Relaxed surfaces of HfSc2C3 (Immm)

Miller indices refer to the conventional cell with roughly a = 3.3 Å, b = 9.9 Å, c = 4.7 Å. A slab's termination, or an adsorbate's site, needn't be the most stable one. Unless it was free, the lattice is the bulk crystal's, which may come from another functional.

A (112) slab (24 C, 8 Hf and 16 Sc atoms), relaxed in r2SCAN:
48
Lattice="8.0752 0 0 2.6974 10.0832 0 0 0 22.469" pbc="T T F"
Hf 0.216 0.138 7.695
C 1.422 1.703 8.237
Sc 2.951 6.946 8.151
Sc 5.486 1.926 8.256
C 8.954 6.829 8.4
C 6.522 3.841 8.65
C 5.438 4.613 8.566
C 4.05 8.748 8.682
Sc 2.654 3.444 8.8
C 4.306 5.276 8.806
Sc 8.186 8.724 8.839
C 6.754 0.447 9.232
Hf 2.652 0.362 9.541
Hf 8.04 5.305 9.54
C 4.095 2.11 9.908
C 9.492 7.134 9.856
Sc 8.127 2.191 9.978
Sc 5.373 7.282 10.03
C 1.387 4.015 10.53
C 6.757 9.037 10.565
Sc 2.718 8.974 10.657
Sc 5.373 3.887 10.754
Hf 5.473 0.709 11.151
C 6.712 5.775 11.185
C 1.389 0.701 11.284
Hf 2.627 5.767 11.318
Sc 2.728 2.588 11.715
Sc 8.079 7.585 11.812
C 6.714 2.461 11.939
C 4.04 7.522 11.904
Sc 5.425 9.277 12.439
Sc 8.049 4.285 12.491
C 4.006 4.366 12.561
C 9.381 9.425 12.613
Hf 8.136 1.171 12.929
Hf 5.448 6.114 12.928
C 9.422 6.029 13.237
Sc 2.612 7.835 13.629
C 3.795 1.2 13.663
Sc 5.447 3.031 13.669
C 1.579 2.635 13.819
C 6.748 7.811 13.787
C 2.663 1.863 13.903
C 9.919 9.73 14.069
Sc 2.615 4.549 14.213
C 6.679 4.773 14.232
Sc 7.847 9.613 14.318
Hf 7.885 6.338 14.774

A (112) slab with O added as an adsorbate (24 C, 8 Hf, 1 O and 16 Sc atoms), relaxed in r2SCAN with the first 26 atoms held:
49
Lattice="8.0752 0 0 2.6974 10.0832 0 0 0 22.469" pbc="T T F"
Hf 0.216 0.138 6.445
Sc 2.951 6.946 6.901
C 1.422 1.703 6.987
Sc 5.486 1.926 7.006
C 8.954 6.829 7.15
C 5.438 4.613 7.316
C 6.522 3.841 7.4
C 4.05 8.748 7.432
Sc 2.654 3.444 7.55
C 4.306 5.276 7.556
Sc 8.186 8.724 7.589
C 6.754 0.447 7.982
Hf 2.652 0.362 8.291
Hf 8.04 5.305 8.29
C 9.492 7.134 8.606
C 4.095 2.11 8.658
Sc 8.127 2.191 8.728
Sc 5.373 7.282 8.78
C 1.387 4.015 9.28
C 6.757 9.037 9.315
Sc 2.718 8.974 9.407
Sc 5.373 3.887 9.504
Hf 5.473 0.709 9.901
C 6.712 5.775 9.935
C 1.389 0.701 10.034
Hf 2.627 5.767 10.068
Sc 2.731 2.605 10.486
Sc 8.097 7.576 10.556
C 6.71 2.449 10.682
C 4.065 7.519 10.682
Sc 8.048 4.291 11.22
Sc 5.428 9.263 11.207
C 4.027 4.384 11.335
C 9.381 9.437 11.327
Hf 8.15 1.179 11.683
C 9.359 6.023 11.725
Hf 5.483 6.122 11.702
C 3.812 1.205 12.396
Sc 5.443 3.065 12.425
C 6.808 7.837 12.542
C 1.598 2.632 12.591
Sc 2.604 7.663 12.583
C 2.682 1.865 12.664
C 9.953 9.632 12.707
Sc 2.529 4.68 13.023
C 6.751 4.763 12.985
Sc 7.859 9.629 13.061
Hf 8.043 6.333 13.491
O 2.039 6.317 14.155

A (112) slab with O added as an adsorbate (24 C, 8 Hf, 1 O and 16 Sc atoms), relaxed in r2SCAN with the first 26 atoms held:
49
Lattice="8.0752 0 0 2.6974 10.0832 0 0 0 22.469" pbc="T T F"
Hf 0.216 0.138 6.445
Sc 2.951 6.946 6.901
C 1.422 1.703 6.987
Sc 5.486 1.926 7.006
C 8.954 6.829 7.15
C 5.438 4.613 7.316
C 6.522 3.841 7.4
C 4.05 8.748 7.432
Sc 2.654 3.444 7.55
C 4.306 5.276 7.556
Sc 8.186 8.724 7.589
C 6.754 0.447 7.982
Hf 2.652 0.362 8.291
Hf 8.04 5.305 8.29
C 9.492 7.134 8.606
C 4.095 2.11 8.658
Sc 8.127 2.191 8.728
Sc 5.373 7.282 8.78
C 1.387 4.015 9.28
C 6.757 9.037 9.315
Sc 2.718 8.974 9.407
Sc 5.373 3.887 9.504
Hf 5.473 0.709 9.901
C 6.712 5.775 9.935
C 1.389 0.701 10.034
Hf 2.627 5.767 10.068
Sc 2.674 2.582 10.49
Sc 8.041 7.594 10.556
C 6.739 2.447 10.661
C 4.004 7.509 10.669
C 9.568 9.362 11.038
Sc 5.426 9.271 11.205
C 3.961 4.314 11.285
Sc 8.022 4.279 11.32
Hf 8.102 1.15 11.656
Hf 5.419 6.095 11.69
C 9.454 6.107 12.049
C 9.051 9.812 12.233
Sc 5.396 2.953 12.434
C 6.63 7.824 12.443
Sc 2.513 7.964 12.367
C 1.393 2.766 12.5
C 3.497 1.19 12.829
C 2.414 1.938 12.782
Sc 2.629 4.536 12.943
C 6.534 4.722 13.008
Hf 7.832 6.456 13.56
Sc 7.509 9.43 13.644
O 8.3 7.976 14.732

A (112) slab (24 C, 8 Hf and 16 Sc atoms), relaxed in HSE06+D4 with the first 26 atoms held:
48
Lattice="8.0752 0 0 2.6974 10.0832 0 0 0 22.469" pbc="T T F"
Hf 0.216 0.138 6.445
Sc 2.951 6.946 6.901
C 1.422 1.703 6.987
Sc 5.486 1.926 7.006
C 8.954 6.829 7.15
C 5.438 4.613 7.316
C 6.522 3.841 7.4
C 4.05 8.748 7.432
Sc 2.654 3.444 7.55
C 4.306 5.276 7.556
Sc 8.186 8.724 7.589
C 6.754 0.447 7.982
Hf 2.652 0.362 8.291
Hf 8.04 5.305 8.29
C 9.492 7.134 8.606
C 4.095 2.11 8.658
Sc 8.127 2.191 8.728
Sc 5.373 7.282 8.78
C 1.387 4.015 9.28
C 6.757 9.037 9.315
Sc 2.718 8.974 9.407
Sc 5.373 3.887 9.504
Hf 5.473 0.709 9.901
C 6.712 5.775 9.935
C 1.389 0.701 10.034
Hf 2.627 5.767 10.068
Sc 2.729 2.585 10.444
Sc 8.079 7.581 10.54
C 4.044 7.518 10.641
C 6.719 2.468 10.67
Sc 8.04 4.294 11.213
Sc 5.427 9.275 11.164
C 4.006 4.36 11.304
C 9.395 9.422 11.333
Hf 8.132 1.167 11.671
Hf 5.449 6.116 11.67
C 9.425 6.025 11.961
C 3.844 1.187 12.302
Sc 2.606 7.838 12.344
Sc 5.457 3.035 12.385
C 6.759 7.813 12.504
C 2.719 1.833 12.601
C 1.633 2.593 12.563
C 9.935 9.718 12.81
Sc 2.606 4.544 12.931
C 6.699 4.762 12.945
Sc 7.872 9.611 13.008
Hf 7.885 6.335 13.495

A (112) slab with O added as an adsorbate (24 C, 8 Hf, 1 O and 16 Sc atoms), relaxed in HSE06+D4 with the first 26 atoms held:
49
Lattice="8.0752 0 0 2.6974 10.0832 0 0 0 22.469" pbc="T T F"
Hf 0.216 0.138 6.445
Sc 2.951 6.946 6.901
C 1.422 1.703 6.987
Sc 5.486 1.926 7.006
C 8.954 6.829 7.15
C 5.438 4.613 7.316
C 6.522 3.841 7.4
C 4.05 8.748 7.432
Sc 2.654 3.444 7.55
C 4.306 5.276 7.556
Sc 8.186 8.724 7.589
C 6.754 0.447 7.982
Hf 2.652 0.362 8.291
Hf 8.04 5.305 8.29
C 9.492 7.134 8.606
C 4.095 2.11 8.658
Sc 8.127 2.191 8.728
Sc 5.373 7.282 8.78
C 1.387 4.015 9.28
C 6.757 9.037 9.315
Sc 2.718 8.974 9.407
Sc 5.373 3.887 9.504
Hf 5.473 0.709 9.901
C 6.712 5.775 9.935
C 1.389 0.701 10.034
Hf 2.627 5.767 10.068
Sc 2.73 2.599 10.467
Sc 8.101 7.573 10.537
C 6.717 2.459 10.658
C 4.065 7.518 10.674
Sc 8.036 4.305 11.188
Sc 5.427 9.262 11.186
C 4.025 4.379 11.323
C 9.393 9.431 11.306
Hf 8.143 1.177 11.676
C 9.351 6.017 11.698
Hf 5.482 6.125 11.694
C 3.864 1.191 12.284
Sc 5.454 3.066 12.391
Sc 2.58 7.685 12.532
C 6.817 7.836 12.514
C 2.741 1.832 12.616
C 1.658 2.588 12.591
C 9.971 9.646 12.716
Sc 2.519 4.685 12.988
C 6.761 4.753 12.952
Sc 7.889 9.627 13.002
Hf 8.037 6.332 13.463
O 2.043 6.309 14.105
